Cubic CsMoH3 from first principles

CsMoH3 was modelled from CsTiF3 (Pm-3m; itself a randomly generated crystal) by replacing Ti by Mn, then replacing Mn by Mo, then replacing F by H.

The geometry is from PBEsol (VASP, 520 eV cutoff) under symmetry constraints. Single-point runs followed with LAK (VASP) and PBE (GPAW).

Computing times, on virtual CPUs of a shared server
Method | k-points | One run
PBEsol (VASP) | 8×8×8 | not given
PBE (GPAW) | 8×8×8 | 85 s on 2 CPUs
LAK (VASP) | 8×8×8 | not given
One run is the wall time to compute the 5-atom cell from scratch, at fixed geometry with those k-points, plus any analysis of its bands, orbitals and charges, which differs between methods.

The density of states is a broadened average over interpolated bands, and can be 20% or more from the value at the Fermi level itself. The orbitals' densities at the program's own Fermi level add up to more than the PBEsol density of states. Two such values in three are over 10% too low, and some by half. Bulk CsMoH3 was computed with parallel spins. At its relaxed geometry under PBEsol, the lower of two antiparallel starts ends about 150 meV per magnetic atom higher, and no other order was tried.

{"space_group": "Pm-3m (No. 221)", "abc_angstrom": [4.105, 4.105, 4.105], "angles": [90, 90, 90], "sites": [["H", "3c", 0, 0.5, 0.5], ["Mo", "1b", 0.5, 0.5, 0.5], ["Cs", "1a", 0, 0, 0]]}

Formation energy (eV/atom): PBEsol gives 0.452
Spin moment per atom (μB): PBEsol gives 0.60, LAK gives 0.80, PBE gives 0.67
Volume per atom (Å³): PBEsol gives 13.83
Density of states at E_F (states/eV per atom): PBEsol gives 0.38, LAK gives 0.13, PBE gives 0.33
Highest phonon at Γ (cm⁻¹): PBEsol gives 757

It has no band gap in PBEsol, and the states at the Fermi level are mainly Mo d.

At 0 K, PBEsol finds no imaginary vibration at the zone centre. In PBEsol it is unstable against its elements.